Relaxed structures: Im-3m Li(100) on Fm-3m NbN(100)

4 cells of Li(100) on 5 of NbN(100), with [010] along [01-3]; the film is strained by +0.2% and +0.2% in the plane and −0.2% along its normal. The learned potential PET-MAD placed the film on the substrate, for up to three pairs of terminations. DFT then relaxed up to 6 Å on each side of the interface, with the rest of the substrate held and the rest of the film rigid, and the same atoms of each slab alone.

The interface (Li28N30Nb30), relaxed in r2SCAN+rVV10:
88
Lattice="3.1143 6.2286 0 -6.2286 3.1143 0 0 0 38.4" pbc="T T F"
N -6.221 3.116 7.61
N -3.106 3.116 7.61
N 0.008 3.116 7.61
N -3.106 6.23 7.61
N 0.008 6.23 7.61
Nb -1.551 1.558 7.885
Nb -4.666 4.672 7.885
Nb -1.551 4.672 7.885
Nb 1.563 4.672 7.885
Nb -1.551 7.786 7.885
Nb 0.001 0.001 9.807
Nb -3.113 3.116 9.807
Nb 0.001 3.116 9.807
Nb -3.114 6.23 9.807
Nb 0.001 6.23 9.807
N -1.556 1.559 9.995
N -4.67 4.673 9.995
N -1.556 4.673 9.995
N 1.558 4.673 9.995
N -1.556 7.788 9.995
N 0 0 12.161
Nb -1.557 1.557 12.161
N -3.114 3.114 12.161
N 0 3.114 12.161
Nb -4.671 4.671 12.161
Nb -1.557 4.671 12.161
Nb 1.557 4.671 12.161
N -3.114 6.229 12.161
N 0 6.229 12.161
Nb -1.557 7.786 12.161
Nb -2.916 3.129 14.287
Nb -0.202 3.1 14.292
N -4.661 4.662 14.303
Nb 0.113 6.238 14.298
Nb -3.114 6.418 14.283
Nb -3.085 9.131 14.3
N -1.463 1.429 14.436
N 1.437 4.591 14.416
N -1.567 4.836 14.382
N -1.383 7.805 14.408
N -0.017 0.13 16.496
N -3.243 3.104 16.485
N 0.131 3.17 16.492
N -3.075 6.094 16.486
Nb -1.532 4.534 16.6
Nb -4.704 4.695 16.596
Nb 1.73 4.686 16.642
N 0.022 6.223 16.562
Nb -1.671 7.768 16.64
Nb -1.558 1.697 16.675
Nb -3.007 3.069 18.61
Nb 0.047 6.227 18.644
Nb -3.091 6.351 18.641
Nb -0.099 3.074 18.654
N -4.644 4.664 18.727
Nb -3.097 9.243 18.671
N 1.505 4.63 18.849
N -1.577 4.715 18.808
N -1.518 1.482 18.919
N -1.474 7.805 18.882
Li -4.636 4.662 20.662
Li -1.605 4.702 20.742
Li 1.521 4.617 20.805
Li -1.47 7.756 20.843
Li -1.53 1.53 20.895
Li -6.088 3.057 22.514
Li -0.056 3.378 22.714
Li -3.147 5.941 22.76
Li -0.246 6.308 23.479
Li -2.901 3.053 23.561
Li 2.191 4.715 24.538
Li 0.764 1.596 24.567
Li -1.624 0.818 26.076
Li -4.739 2.375 26.076
Li -0.067 3.932 26.076
Li -3.182 5.489 26.076
Li 0.71 1.598 27.756
Li -2.404 3.155 27.756
Li 2.267 4.713 27.756
Li -0.847 6.27 27.756
Li -1.624 0.823 29.425
Li -4.738 2.381 29.425
Li -0.067 3.938 29.425
Li -3.181 5.495 29.425
Li 0.71 1.602 31.27
Li -2.404 3.159 31.27
Li 2.267 4.716 31.27
Li -0.847 6.274 31.27

The strained slab of Im-3m Li(100) alone (Li28), relaxed in r2SCAN+rVV10:
28
Lattice="3.1143 6.2286 0 -6.2286 3.1143 0 0 0 24" pbc="T T F"
Li -2.273 3.151 6.345
Li -5.388 4.708 6.345
Li -0.716 6.266 6.345
Li -3.83 7.823 6.345
Li -1.495 0.815 8.257
Li -4.609 2.372 8.257
Li 0.062 3.929 8.257
Li -3.052 5.486 8.257
Li -2.273 3.15 10.08
Li -5.387 4.707 10.08
Li -0.716 6.264 10.08
Li -3.83 7.821 10.08
Li -1.494 0.813 12.001
Li -4.609 2.37 12.001
Li 0.063 3.927 12.001
Li -3.051 5.484 12.001
Li -2.274 3.15 13.682
Li -5.388 4.707 13.682
Li -0.717 6.265 13.682
Li -3.831 7.822 13.682
Li -1.494 0.818 15.351
Li -4.608 2.376 15.351
Li 0.063 3.933 15.351
Li -3.051 5.49 15.351
Li -2.274 3.154 17.196
Li -5.388 4.711 17.196
Li -0.717 6.268 17.196
Li -3.831 7.826 17.196
